Relaxed structures from a DFT study of N on Cl's site in free-standing monolayer ZrNCl (β)

They can include metastable forms and reference structures, such as a clean host or a free molecule. Learned potentials proposed many of the starting structures, and made any amorphous part.

A slab (Cl95N97Zr96, charge +2), relaxed in r2SCAN+rVV10:
288
Lattice="21.6223 12.4836 0 -21.6223 12.4836 0 0 0 22" pbc="T T F"
Cl -0.032 2.1 7.842
Cl 3.61 2.09 7.838
Cl 7.206 8.311 7.85
Cl 10.815 8.321 7.847
Cl 5.408 11.444 7.844
Cl 9.018 11.448 7.844
Cl -7.218 14.555 7.845
Cl -3.603 14.554 7.844
Cl 0.003 14.562 7.847
Cl 3.604 14.572 7.847
Cl 7.21 14.579 7.845
Cl -9.016 17.681 7.847
Cl -5.405 17.683 7.844
Cl -1.792 17.692 7.85
Cl 1.799 23.918 7.837
Cl -3.552 2.071 7.906
Cl 1.805 5.116 7.935
Cl -9.004 5.207 7.858
Cl -5.382 5.188 7.87
Cl -1.766 5.163 7.907
Cl 5.386 5.168 7.887
Cl -10.834 8.336 7.863
Cl -7.209 8.315 7.858
Cl -3.591 8.295 7.867
Cl 0.009 8.274 7.879
Cl 3.597 8.3 7.863
Cl 14.428 8.331 7.852
Cl -14.455 8.365 7.88
Cl -9.032 11.439 7.856
Cl -5.409 11.428 7.851
Cl -1.798 11.421 7.854
Cl 1.801 11.428 7.852
Cl -12.671 11.457 7.88
Cl 12.635 11.451 7.854
Cl 16.262 11.46 7.879
Cl -14.467 14.553 7.9
Cl -10.84 14.558 7.86
Cl 10.823 14.575 7.851
Cl 14.444 14.567 7.867
Cl -12.629 17.671 7.859
Cl 1.806 17.705 7.859
Cl 5.397 17.713 7.86
Cl 9.001 17.707 7.856
Cl -3.588 20.823 7.863
Cl 0.019 20.839 7.886
Cl 3.588 20.857 7.899
Cl -1.726 23.968 7.933
Cl -16.33 11.509 7.95
Zr 1.776 1.055 9.441
Zr 9.017 7.286 9.646
Zr 12.615 7.282 9.641
Zr -7.214 10.399 9.648
Zr -3.605 10.397 9.65
Zr 3.609 10.411 9.646
Zr 7.218 10.415 9.637
Zr 10.817 10.408 9.641
Zr -9.017 13.519 9.645
Zr -5.411 13.514 9.639
Zr -1.803 13.516 9.641
Zr 1.803 13.523 9.641
Zr 5.411 13.531 9.637
Zr 9.015 13.534 9.639
Zr 12.618 13.529 9.65
Zr -10.808 16.643 9.647
Zr -7.211 16.637 9.637
Zr -3.609 16.63 9.637
Zr 0.001 16.636 9.646
Zr 3.606 16.643 9.647
Zr 7.208 16.654 9.645
Zr 10.811 16.652 9.648
Zr -5.41 19.757 9.646
Zr -1.788 1.032 9.735
Zr -7.209 4.163 9.658
Zr -3.609 4.164 9.671
Zr 0.015 4.153 9.737
Zr 3.632 4.176 9.705
Zr -12.619 7.29 9.659
Zr -9.014 7.285 9.653
Zr -5.408 7.283 9.659
Zr -1.799 7.276 9.675
Zr 1.808 7.29 9.683
Zr 5.421 7.3 9.652
Zr -18.043 10.428 9.735
Zr -14.43 10.412 9.692
Zr -10.821 10.404 9.659
Zr 0 10.401 9.654
Zr 14.416 10.404 9.654
Zr -16.25 13.533 9.735
Zr -12.626 13.525 9.67
Zr 16.223 13.525 9.675
Zr -14.403 16.647 9.67
Zr -1.809 19.743 9.651
Zr 1.806 19.755 9.669
Zr 5.398 19.776 9.67
Zr -3.608 22.878 9.682
Zr 0.002 22.855 9.704
N -5.396 3.121 10.131
N -10.817 6.25 10.111
N -7.206 6.241 10.115
N -3.599 6.233 10.131
N 7.211 6.238 10.116
N 3.615 6.255 10.129
N -1.799 9.35 10.118
N -12.634 9.375 10.128
N -9.019 9.364 10.111
N -5.407 9.357 10.11
N 1.806 9.361 10.117
N 5.413 9.375 10.101
N 9.015 9.365 10.098
N 12.618 9.364 10.102
N -10.828 12.484 10.115
N -7.216 12.477 10.101
N -3.605 12.475 10.1
N 0.001 12.478 10.102
N 3.607 12.488 10.098
N 7.214 12.494 10.095
N 10.818 12.489 10.1
N 14.427 12.488 10.118
N -12.618 15.603 10.122
N -9.014 15.599 10.101
N -5.411 15.594 10.095
N -1.801 15.599 10.098
N 1.804 15.605 10.102
N 5.408 15.612 10.101
N 9.01 15.615 10.101
N 12.617 15.609 10.11
N -10.81 18.723 10.102
N -7.21 18.72 10.098
N -3.61 18.713 10.101
N 0.005 18.725 10.116
N 3.602 18.73 10.122
N 7.199 18.74 10.115
N -5.402 21.844 10.117
N -1.808 21.831 10.128
N 1.826 3.008 10.237
N -1.782 3.109 10.172
N 0.01 6.215 10.16
N -16.25 9.388 10.154
N -21.513 12.519 10.234
N -14.454 12.5 10.154
N 18.046 12.489 10.159
N -16.222 15.589 10.164
N 1.813 21.858 10.162
N -18.203 12.59 10.275
N -7.206 4.161 11.828
N -3.603 4.16 11.843
N 7.217 4.167 11.84
N -12.614 7.286 11.828
N -9.009 7.282 11.822
N -5.405 7.281 11.828
N -1.803 7.282 11.847
N 1.808 7.295 11.85
N 5.433 7.315 11.823
N 9.018 7.289 11.815
N 12.614 7.282 11.81
N -10.815 10.402 11.828
N -7.21 10.399 11.817
N -3.605 10.4 11.819
N 0 10.405 11.822
N 3.61 10.414 11.814
N 7.22 10.418 11.807
N 10.816 10.408 11.81
N 14.413 10.402 11.822
N -12.618 13.523 11.837
N -9.013 13.52 11.814
N -5.41 13.515 11.808
N -1.804 13.517 11.81
N 1.803 13.523 11.81
N 5.411 13.529 11.807
N 9.015 13.532 11.808
N 12.615 13.526 11.819
N 16.216 13.525 11.847
N -10.807 16.645 11.817
N -7.21 16.638 11.807
N -3.611 16.626 11.807
N -0.002 16.634 11.815
N 3.606 16.642 11.817
N 10.813 16.649 11.817
N 7.209 16.65 11.814
N -1.816 19.725 11.823
N -5.412 19.755 11.814
N 1.802 19.755 11.84
N 5.404 19.77 11.837
N -3.612 22.876 11.849
N 0.009 4.168 11.917
N 3.684 4.246 11.864
N -18.009 10.44 11.891
N -14.421 10.407 11.857
N -16.244 13.498 11.891
N 19.82 13.513 11.916
N -0.033 22.774 11.862
Zr -1.848 3.148 12.294
Zr 5.452 3.146 12.331
Zr -10.811 6.242 12.28
Zr -7.214 6.246 12.283
Zr 10.82 6.245 12.272
Zr -3.616 6.258 12.298
Zr -0.007 6.29 12.325
Zr 3.652 6.326 12.306
Zr 7.232 6.263 12.285
Zr -12.605 9.358 12.295
Zr -9.009 9.362 12.28
Zr -5.411 9.368 12.28
Zr -1.806 9.379 12.286
Zr 1.808 9.39 12.285
Zr 5.425 9.399 12.274
Zr 9.018 9.374 12.269
Zr 12.609 9.361 12.272
Zr -14.394 12.48 12.317
Zr -10.804 12.482 12.283
Zr -7.21 12.48 12.271
Zr -3.608 12.483 12.27
Zr 0 12.488 12.272
Zr 3.61 12.494 12.268
Zr 7.216 12.497 12.265
Zr 10.81 12.488 12.27
Zr 14.399 12.48 12.286
Zr 17.972 12.466 12.324
Zr -12.592 15.609 12.291
Zr -9.005 15.601 12.271
Zr -5.413 15.591 12.265
Zr -1.807 15.591 12.269
Zr 1.804 15.596 12.272
Zr 5.411 15.603 12.271
Zr 9.011 15.608 12.271
Zr 12.606 15.606 12.279
Zr 16.196 15.608 12.298
Zr -7.214 18.715 12.268
Zr -3.625 18.69 12.274
Zr -0.006 18.694 12.285
Zr 3.61 18.705 12.291
Zr 7.212 18.72 12.283
Zr -5.426 21.828 12.284
Zr -1.85 21.763 12.305
Zr 1.803 21.794 12.33
Zr 5.42 21.831 12.317
N 1.564 1.178 12.408
Zr 1.888 3.35 12.382
Zr -17.978 12.46 12.397
Zr -0.156 24.779 12.379
N 0.736 1.655 13.22
Cl -3.574 2.085 14.115
Cl 3.657 2.136 14.149
Cl -9.009 5.202 14.076
Cl -5.402 5.199 14.085
Cl -1.792 5.175 14.115
Cl 5.438 5.24 14.107
Cl 9.022 5.21 14.077
Cl -10.81 8.322 14.081
Cl -7.208 8.322 14.076
Cl -3.605 8.324 14.085
Cl -0.001 8.341 14.097
Cl 7.224 8.342 14.072
Cl 10.816 8.327 14.067
Cl 3.625 8.358 14.089
Cl -16.219 11.445 14.137
Cl -12.609 11.445 14.096
Cl -9.008 11.443 14.074
Cl -5.408 11.442 14.069
Cl -1.804 11.446 14.072
Cl 12.61 11.443 14.072
Cl 16.199 11.435 14.097
Cl 1.807 11.452 14.072
Cl 5.416 11.458 14.067
Cl 9.015 11.452 14.064
Cl -14.406 14.57 14.102
Cl -10.806 14.566 14.078
Cl -7.209 14.559 14.065
Cl -3.608 14.555 14.064
Cl -0.001 14.558 14.067
Cl 3.607 14.563 14.067
Cl 7.211 14.568 14.065
Cl 10.811 14.567 14.069
Cl 14.413 14.565 14.084
Cl -9.006 17.683 14.067
Cl -5.413 17.669 14.067
Cl -1.811 17.661 14.072
Cl 1.801 17.67 14.077
Cl 5.406 17.68 14.078
Cl 9.01 17.684 14.074
Cl -7.212 20.798 14.072
Cl -3.624 20.769 14.089
Cl -0.015 20.758 14.106
Cl 3.604 20.795 14.102
Cl 7.208 20.802 14.096
Cl 1.782 23.856 14.147
Cl 1.824 5.279 14.163
Cl -1.855 23.869 14.161

A slab (Cl53N55Zr54, charge +1, net moment 1 μB), relaxed in rev-vdW-DF2:
162
Lattice="16.242 9.3773 0 -16.242 9.3773 0 0 0 22" pbc="T T F"
Cl -3.586 2.08 7.881
Cl 0.011 2.077 7.896
Cl 3.573 2.067 7.907
Cl -9.04 5.234 7.874
Cl -5.414 5.21 7.866
Cl -1.79 5.191 7.881
Cl 1.805 5.179 7.896
Cl 5.407 5.191 7.875
Cl -7.248 8.338 7.874
Cl -3.613 8.325 7.863
Cl 0.002 8.319 7.869
Cl 3.61 8.337 7.861
Cl 7.225 8.337 7.859
Cl 10.843 8.342 7.869
Cl 14.464 8.35 7.896
Cl -14.441 8.374 7.907
Cl -10.904 8.379 7.93
Cl -9.056 11.451 7.889
Cl -5.428 11.453 7.862
Cl -1.803 11.455 7.858
Cl 1.807 11.467 7.864
Cl 5.415 11.477 7.862
Cl 9.031 11.47 7.863
Cl -7.222 14.582 7.864
Cl -3.611 14.586 7.861
Cl 0.013 14.603 7.875
Cl 3.602 14.621 7.889
Zr 1.772 1.061 9.671
Zr -7.224 4.175 9.665
Zr -3.618 4.173 9.661
Zr 0.004 4.181 9.699
Zr 3.634 4.186 9.688
Zr -12.65 7.315 9.727
Zr -9.035 7.3 9.686
Zr -5.423 7.294 9.665
Zr -1.808 7.295 9.667
Zr 1.809 7.303 9.672
Zr 5.426 7.308 9.656
Zr 9.025 7.294 9.661
Zr -10.855 10.423 9.727
Zr -7.231 10.417 9.669
Zr -3.617 10.411 9.656
Zr 0 10.418 9.661
Zr 3.613 10.425 9.658
Zr 7.222 10.43 9.656
Zr 10.825 10.422 9.667
Zr 14.428 10.41 9.699
Zr -9.018 13.542 9.671
Zr -5.417 13.539 9.658
Zr -1.811 13.527 9.656
Zr 1.81 13.541 9.671
Zr 5.41 13.557 9.669
Zr -0.003 16.64 9.688
Zr -3.615 16.662 9.672
N -5.413 3.13 10.122
N -1.796 3.12 10.142
N -3.612 6.249 10.122
N 7.222 6.25 10.118
N -10.844 6.265 10.145
N -7.227 6.256 10.127
N 0.001 6.25 10.139
N 3.619 6.273 10.119
N -9.043 9.384 10.145
N -5.424 9.373 10.118
N -1.807 9.374 10.117
N 1.808 9.382 10.118
N 5.42 9.39 10.111
N 9.026 9.381 10.117
N 12.634 9.377 10.139
N -10.826 12.492 10.15
N -7.222 12.498 10.122
N -3.618 12.492 10.112
N 0.003 12.501 10.118
N 3.612 12.508 10.122
N 7.218 12.514 10.118
N -5.417 15.624 10.118
N -1.819 15.61 10.119
N 1.815 15.632 10.149
N 1.81 3.118 10.186
N -16.232 9.376 10.186
N -12.734 9.436 10.256
N -7.217 4.17 11.838
N -3.612 4.169 11.834
N 7.23 4.173 11.844
N -5.415 7.291 11.838
N -1.813 7.296 11.843
N 1.808 7.303 11.844
N 5.436 7.318 11.83
N 9.027 7.298 11.833
N -7.217 10.417 11.841
N -3.615 10.41 11.83
N -0.002 10.414 11.833
N 3.613 10.422 11.831
N 7.224 10.429 11.83
N 10.821 10.426 11.843
N -5.415 13.54 11.831
N -1.815 13.514 11.83
N 1.806 13.532 11.844
N 5.416 13.544 11.841
N -3.616 16.664 11.844
N -0.014 4.193 11.895
N 3.687 4.238 11.852
N -12.62 7.3 11.888
N -9.023 7.293 11.857
N -10.827 10.405 11.888
N 14.409 10.419 11.895
N -0.022 16.568 11.852
N 1.728 1.087 12.115
Zr -1.839 3.146 12.267
Zr 1.85 3.306 12.332
Zr -7.218 6.251 12.3
Zr -3.618 6.26 12.295
Zr -0.01 6.293 12.313
Zr 3.644 6.307 12.299
Zr 7.229 6.26 12.293
Zr -9.008 9.375 12.315
Zr -5.416 9.374 12.293
Zr -1.811 9.383 12.291
Zr 1.808 9.388 12.291
Zr 5.423 9.395 12.288
Zr 9.015 9.38 12.291
Zr 12.592 9.365 12.313
Zr -10.798 12.517 12.326
Zr -7.211 12.502 12.297
Zr -3.62 12.486 12.288
Zr -0.002 12.49 12.293
Zr 3.614 12.497 12.297
Zr 7.22 12.506 12.293
Zr 10.817 12.507 12.295
Zr -5.422 15.621 12.291
Zr -1.835 15.571 12.299
Zr 1.807 15.596 12.326
Zr 5.424 15.617 12.315
Zr -0.134 18.625 12.332
Zr -12.59 9.353 12.407
N 0.898 1.565 13.112
Cl -3.588 2.094 14.11
Cl 3.679 2.13 14.134
Cl -5.408 5.206 14.094
Cl -1.803 5.187 14.11
Cl 5.444 5.245 14.111
Cl 9.032 5.214 14.094
Cl 1.813 5.259 14.134
Cl -10.811 8.326 14.142
Cl -7.208 8.332 14.104
Cl -3.611 8.332 14.094
Cl -0.005 8.346 14.101
Cl 7.226 8.348 14.091
Cl 10.817 8.334 14.101
Cl 3.622 8.355 14.097
Cl -1.812 11.448 14.091
Cl -8.999 11.468 14.11
Cl -5.411 11.456 14.094
Cl 1.805 11.452 14.094
Cl 5.42 11.461 14.094
Cl 9.026 11.464 14.095
Cl -0.016 14.543 14.111
Cl -3.62 14.566 14.097
Cl 3.616 14.562 14.11
Cl 7.227 14.58 14.104
Cl 1.798 17.629 14.134
Cl -1.843 17.681 14.133

A slab (Cl95N97Zr96, charge +1, net moment 1 μB), relaxed in r2SCAN+rVV10:
288
Lattice="21.6223 12.4836 0 -21.6223 12.4836 0 0 0 22" pbc="T T F"
Cl 5.408 11.447 7.849
Cl 9.014 11.446 7.849
Cl -3.604 14.559 7.849
Cl -5.407 17.681 7.849
Cl -3.576 2.074 7.884
Cl 0.012 2.073 7.901
Cl 3.569 2.063 7.915
Cl -9.009 5.206 7.858
Cl -5.394 5.195 7.863
Cl -1.783 5.18 7.884
Cl 1.803 5.168 7.902
Cl 5.397 5.178 7.881
Cl -10.827 8.332 7.864
Cl -7.211 8.32 7.858
Cl -3.599 8.309 7.862
Cl 0.003 8.3 7.871
Cl 3.602 8.316 7.861
Cl 7.209 8.316 7.854
Cl 10.813 8.32 7.852
Cl 14.42 8.326 7.854
Cl -14.44 8.351 7.881
Cl -9.025 11.442 7.859
Cl -5.409 11.436 7.853
Cl -1.801 11.432 7.855
Cl 1.802 11.437 7.854
Cl 12.623 11.448 7.855
Cl -19.822 11.482 7.915
Cl -16.296 11.489 7.942
Cl -12.651 11.451 7.881
Cl 16.238 11.452 7.871
Cl 19.85 11.458 7.902
Cl -14.451 14.553 7.898
Cl -10.829 14.559 7.864
Cl -7.215 14.558 7.851
Cl 0.003 14.564 7.852
Cl 3.605 14.57 7.853
Cl 7.209 14.574 7.851
Cl 10.816 14.571 7.853
Cl 14.429 14.566 7.862
Cl -12.621 17.675 7.864
Cl -9.014 17.681 7.853
Cl -1.796 17.687 7.854
Cl 1.807 17.698 7.864
Cl 5.401 17.703 7.864
Cl 9.003 17.699 7.859
Cl -3.599 20.811 7.861
Cl 0.016 20.826 7.881
Cl 3.595 20.842 7.898
Zr 7.215 10.412 9.649
Zr -5.41 13.518 9.649
Zr 5.409 13.529 9.649
Zr 9.012 13.531 9.649
Zr -7.21 16.639 9.649
Zr -3.607 16.634 9.649
Zr 1.768 1.06 9.677
Zr -7.212 4.164 9.66
Zr -3.612 4.166 9.664
Zr 0.005 4.174 9.706
Zr 3.631 4.179 9.696
Zr -12.619 7.289 9.667
Zr -9.015 7.285 9.659
Zr -5.41 7.285 9.66
Zr -1.804 7.284 9.67
Zr 1.807 7.292 9.676
Zr 5.419 7.297 9.659
Zr 9.014 7.283 9.656
Zr 12.613 7.281 9.652
Zr -18.036 10.424 9.74
Zr -14.427 10.41 9.697
Zr -10.82 10.405 9.667
Zr -7.214 10.402 9.656
Zr -3.607 10.402 9.655
Zr 0 10.404 9.658
Zr 3.608 10.41 9.653
Zr 10.814 10.405 9.651
Zr 14.414 10.403 9.659
Zr -16.244 13.528 9.74
Zr -12.623 13.524 9.678
Zr -9.016 13.521 9.656
Zr -1.803 13.52 9.651
Zr 1.803 13.524 9.652
Zr 12.613 13.527 9.655
Zr 16.214 13.524 9.67
Zr 19.812 13.514 9.706
Zr -14.406 16.642 9.678
Zr -10.81 16.643 9.659
Zr 0.002 16.64 9.656
Zr 3.606 16.645 9.659
Zr 7.207 16.652 9.656
Zr 10.809 16.651 9.656
Zr -1.808 19.747 9.659
Zr -5.41 19.759 9.654
Zr 1.808 19.759 9.678
Zr 5.401 19.775 9.677
Zr -3.609 22.877 9.676
Zr -0.002 22.854 9.696
N -5.403 3.123 10.124
N -1.793 3.115 10.148
N -10.815 6.247 10.116
N -7.209 6.243 10.116
N -3.604 6.239 10.124
N 0.002 6.238 10.145
N 7.211 6.24 10.121
N 3.614 6.263 10.126
N -12.625 9.369 10.133
N -9.016 9.364 10.116
N -5.408 9.361 10.113
N -1.803 9.359 10.118
N 1.804 9.367 10.118
N 5.412 9.375 10.109
N 9.013 9.364 10.108
N 12.615 9.363 10.109
N -10.82 12.483 10.122
N -7.213 12.48 10.109
N -3.605 12.48 10.108
N 0.001 12.482 10.109
N 3.606 12.488 10.107
N 7.212 12.491 10.105
N 10.814 12.487 10.108
N 14.418 12.486 10.118
N 18.023 12.484 10.145
N -12.613 15.603 10.129
N -9.012 15.601 10.111
N -5.41 15.597 10.105
N -1.801 15.601 10.108
N 1.804 15.604 10.112
N 5.408 15.609 10.111
N 9.01 15.611 10.109
N 12.613 15.608 10.113
N -10.81 18.724 10.112
N -7.21 18.721 10.107
N -3.611 18.714 10.109
N 0.004 18.723 10.121
N 3.605 18.727 10.128
N 7.203 18.733 10.122
N -5.408 21.842 10.118
N -1.815 21.827 10.126
N 1.81 3.112 10.192
N -16.234 9.376 10.157
N -21.61 12.481 10.192
N -14.435 12.492 10.157
N -16.213 15.593 10.16
N 1.813 21.849 10.16
N -18.125 12.545 10.27
N -7.209 4.162 11.829
N -3.608 4.164 11.833
N 7.221 4.168 11.848
N -12.613 7.283 11.836
N -9.01 7.283 11.828
N -5.408 7.283 11.829
N -1.81 7.287 11.843
N 1.805 7.294 11.845
N 5.429 7.309 11.83
N 9.018 7.288 11.826
N 12.615 7.283 11.821
N -10.812 10.403 11.836
N -7.21 10.401 11.825
N -3.607 10.403 11.825
N -0.002 10.405 11.827
N 3.608 10.41 11.823
N 7.217 10.414 11.819
N 10.814 10.407 11.82
N 14.412 10.404 11.828
N -12.609 13.525 11.846
N -9.009 13.522 11.826
N -5.408 13.518 11.819
N -1.804 13.519 11.82
N 1.802 13.522 11.821
N 5.409 13.526 11.82
N 9.013 13.529 11.819
N 12.611 13.527 11.825
N 16.208 13.529 11.843
N -10.805 16.646 11.829
N -7.208 16.641 11.82
N -3.608 16.631 11.819
N -0.001 16.634 11.826
N 3.605 16.639 11.829
N 7.209 16.646 11.826
N 10.811 16.648 11.825
N -1.813 19.732 11.83
N 1.803 19.75 11.848
N -5.41 19.758 11.823
N 5.407 19.762 11.846
N -3.612 22.878 11.845
N -0.014 4.184 11.899
N 3.68 4.232 11.858
N -18.006 10.411 11.897
N -14.415 10.403 11.864
N -16.218 13.51 11.897
N 19.794 13.525 11.899
N -0.023 22.786 11.857
N 1.718 1.089 12.131
Zr -1.839 3.142 12.271
Zr 5.439 3.138 12.334
Zr 1.848 3.297 12.336
Zr -10.812 6.242 12.286
Zr -7.213 6.245 12.285
Zr 10.818 6.244 12.282
Zr -3.615 6.254 12.293
Zr -0.01 6.284 12.315
Zr 3.641 6.3 12.302
Zr 7.225 6.256 12.292
Zr -12.608 9.36 12.302
Zr -9.01 9.363 12.286
Zr -5.41 9.367 12.283
Zr -1.808 9.376 12.288
Zr 1.806 9.381 12.287
Zr 5.42 9.387 12.282
Zr 9.016 9.37 12.278
Zr 12.61 9.362 12.279
Zr -14.396 12.482 12.323
Zr -10.805 12.483 12.292
Zr -7.209 12.482 12.28
Zr -3.607 12.484 12.278
Zr 0 12.486 12.279
Zr 3.607 12.49 12.278
Zr 7.213 12.492 12.276
Zr 10.809 12.486 12.278
Zr 14.4 12.482 12.288
Zr 17.977 12.471 12.315
Zr -12.597 15.608 12.3
Zr -9.005 15.603 12.281
Zr -5.41 15.596 12.276
Zr -1.805 15.595 12.278
Zr 1.803 15.597 12.282
Zr 5.409 15.602 12.281
Zr 9.01 15.607 12.28
Zr 12.607 15.606 12.283
Zr 16.2 15.609 12.293
Zr -7.211 18.719 12.278
Zr -3.618 18.701 12.282
Zr -0.003 18.703 12.292
Zr 3.608 18.71 12.299
Zr 7.211 18.72 12.292
Zr -5.419 21.834 12.287
Zr -1.834 21.785 12.302
Zr 1.803 21.809 12.333
Zr 5.416 21.831 12.323
Zr -0.129 24.84 12.336
Zr -17.979 12.46 12.419
N 0.899 1.562 13.134
Cl -3.585 2.092 14.112
Cl 3.677 2.131 14.146
Cl -9.009 5.202 14.085
Cl -5.405 5.201 14.088
Cl -1.803 5.179 14.112
Cl 1.808 5.25 14.137
Cl 5.437 5.241 14.114
Cl 9.026 5.213 14.091
Cl -10.807 8.32 14.092
Cl -7.207 8.322 14.085
Cl -3.609 8.324 14.09
Cl -0.006 8.338 14.1
Cl 3.617 8.349 14.095
Cl 7.222 8.341 14.085
Cl 10.818 8.328 14.08
Cl 14.413 8.319 14.083
Cl -12.6 11.443 14.108
Cl -9.004 11.443 14.087
Cl -5.407 11.442 14.081
Cl -1.805 11.444 14.083
Cl 1.803 11.447 14.083
Cl 9.015 11.45 14.078
Cl 12.611 11.446 14.083
Cl 16.201 11.44 14.1
Cl 5.413 11.452 14.08
Cl -14.387 14.574 14.116
Cl -10.799 14.568 14.092
Cl -7.205 14.561 14.08
Cl -3.607 14.556 14.078
Cl -0.002 14.556 14.08
Cl 3.606 14.558 14.081
Cl 7.211 14.564 14.08
Cl 10.812 14.566 14.081
Cl 14.411 14.568 14.09
Cl -9.003 17.686 14.081
Cl -5.41 17.675 14.08
Cl -1.81 17.664 14.085
Cl 1.8 17.665 14.091
Cl 5.409 17.673 14.092
Cl 9.012 17.681 14.087
Cl -3.62 20.782 14.095
Cl -0.019 20.759 14.114
Cl 3.609 20.777 14.116
Cl 7.215 20.795 14.108
Cl 1.794 23.839 14.145
Cl -1.84 23.897 14.137
Cl -16.201 11.434 14.151

A slab (Cl53N55Zr54), relaxed in rev-vdW-DF2:
162
Lattice="16.242 9.3773 0 -16.242 9.3773 0 0 0 22" pbc="T T F"
Cl -3.599 2.082 7.866
Cl 0.011 2.078 7.902
Cl 3.577 2.073 7.921
Cl -9.028 5.225 7.867
Cl -5.41 5.207 7.862
Cl -1.798 5.202 7.866
Cl 1.804 5.205 7.877
Cl 5.407 5.196 7.868
Cl -7.234 8.332 7.867
Cl -3.614 8.329 7.856
Cl -0.001 8.343 7.853
Cl 3.61 8.347 7.851
Cl 7.217 8.337 7.851
Cl 10.82 8.332 7.853
Cl 14.441 8.338 7.877
Cl -14.444 8.369 7.922
Cl -10.874 8.362 7.912
Cl -9.044 11.448 7.879
Cl -5.426 11.451 7.855
Cl -1.806 11.462 7.851
Cl 1.809 11.474 7.856
Cl 5.417 11.477 7.855
Cl 9.027 11.468 7.856
Cl -7.228 14.577 7.856
Cl -3.619 14.58 7.851
Cl 0.008 14.599 7.869
Cl 3.61 14.611 7.879
Zr 1.774 1.061 9.746
Zr -7.217 4.172 9.669
Zr -3.607 4.167 9.667
Zr 0.004 4.197 9.681
Zr 3.624 4.181 9.693
Zr -12.642 7.313 9.724
Zr -9.029 7.297 9.687
Zr -5.417 7.29 9.669
Zr -1.809 7.305 9.662
Zr 1.81 7.313 9.665
Zr 5.419 7.304 9.657
Zr 9.016 7.289 9.66
Zr -10.85 10.418 9.724
Zr -7.229 10.413 9.672
Zr -3.617 10.416 9.659
Zr 0 10.427 9.66
Zr 3.613 10.431 9.659
Zr 7.217 10.428 9.659
Zr 10.816 10.418 9.662
Zr 14.414 10.402 9.681
Zr -9.025 13.537 9.673
Zr -5.423 13.536 9.659
Zr -1.811 13.535 9.657
Zr 1.811 13.55 9.673
Zr 5.415 13.557 9.672
Zr -3.624 16.657 9.665
Zr -0.004 16.652 9.693
N -5.408 3.128 10.119
N -1.785 3.114 10.129
N -3.608 6.245 10.119
N 7.216 6.248 10.115
N -10.83 6.258 10.14
N -7.219 6.252 10.126
N 0 6.283 10.119
N 3.614 6.276 10.112
N -9.03 9.376 10.14
N -5.418 9.37 10.118
N -1.807 9.385 10.113
N 1.807 9.394 10.113
N 5.416 9.389 10.11
N 9.015 9.376 10.113
N 12.605 9.362 10.12
N -10.825 12.494 10.141
N -7.223 12.495 10.121
N -3.619 12.496 10.11
N 0.002 12.507 10.115
N 3.615 12.511 10.121
N 7.223 12.511 10.118
N -5.428 15.618 10.113
N -1.824 15.612 10.112
N 1.815 15.631 10.141
N 1.787 3.151 10.166
N -12.683 9.407 10.227
N 16.212 9.38 10.167
N -7.211 4.166 11.84
N -3.594 4.159 11.834
N 3.681 4.229 11.846
N -5.408 7.288 11.84
N -1.821 7.31 11.839
N 1.813 7.314 11.839
N 5.431 7.315 11.83
N 9.02 7.295 11.833
N -7.211 10.415 11.844
N -3.616 10.415 11.832
N -0.002 10.421 11.833
N 3.613 10.425 11.833
N 7.219 10.427 11.832
N 10.805 10.426 11.839
N -9.012 13.549 11.845
N -5.417 13.538 11.833
N -1.814 13.52 11.83
N 1.807 13.533 11.845
N 5.421 13.541 11.844
N -0.017 16.579 11.845
N -3.624 16.653 11.839
N -0.032 4.25 11.872
N -9.015 7.289 11.858
N -10.805 10.416 11.883
N 14.35 10.406 11.872
N 3.624 16.653 11.883
N -14.422 10.411 12.008
Zr -1.794 3.12 12.249
Zr -5.41 3.127 12.292
Zr 5.428 3.136 12.321
Zr 1.786 3.274 12.321
Zr -7.213 6.249 12.299
Zr -3.608 6.248 12.292
Zr -0.01 6.312 12.301
Zr 3.636 6.287 12.29
Zr 7.222 6.254 12.29
Zr 16.104 9.319 12.321
Zr -9.01 9.375 12.314
Zr -5.413 9.372 12.293
Zr -1.811 9.39 12.289
Zr 1.809 9.392 12.288
Zr 5.418 9.39 12.287
Zr 9.008 9.376 12.289
Zr 12.574 9.357 12.301
Zr -7.217 12.499 12.297
Zr -3.619 12.493 12.287
Zr 0 12.499 12.29
Zr 3.614 12.503 12.297
Zr 7.224 12.505 12.293
Zr -5.425 15.618 12.288
Zr -1.822 15.588 12.29
Zr 1.803 15.612 12.321
Zr 5.423 15.618 12.313
Zr -12.591 9.354 12.402
N 0.85 1.594 13.027
Cl -3.592 2.089 14.111
Cl -5.402 5.202 14.098
Cl -1.8 5.192 14.112
Cl 5.441 5.247 14.116
Cl 9.031 5.214 14.1
Cl 1.803 5.253 14.123
Cl -10.794 8.315 14.149
Cl -7.2 8.329 14.11
Cl -3.608 8.334 14.1
Cl 7.221 8.346 14.097
Cl 10.805 8.329 14.106
Cl 14.399 8.315 14.123
Cl -0.006 8.358 14.107
Cl 3.619 8.354 14.1
Cl -12.56 11.496 14.13
Cl -8.988 11.469 14.118
Cl -5.407 11.457 14.1
Cl -1.812 11.454 14.097
Cl 1.805 11.453 14.1
Cl 5.421 11.458 14.1
Cl 9.025 11.461 14.1
Cl -0.018 14.545 14.116
Cl -3.621 14.569 14.1
Cl 3.621 14.553 14.117
Cl 7.234 14.574 14.11
Cl 1.81 17.632 14.129
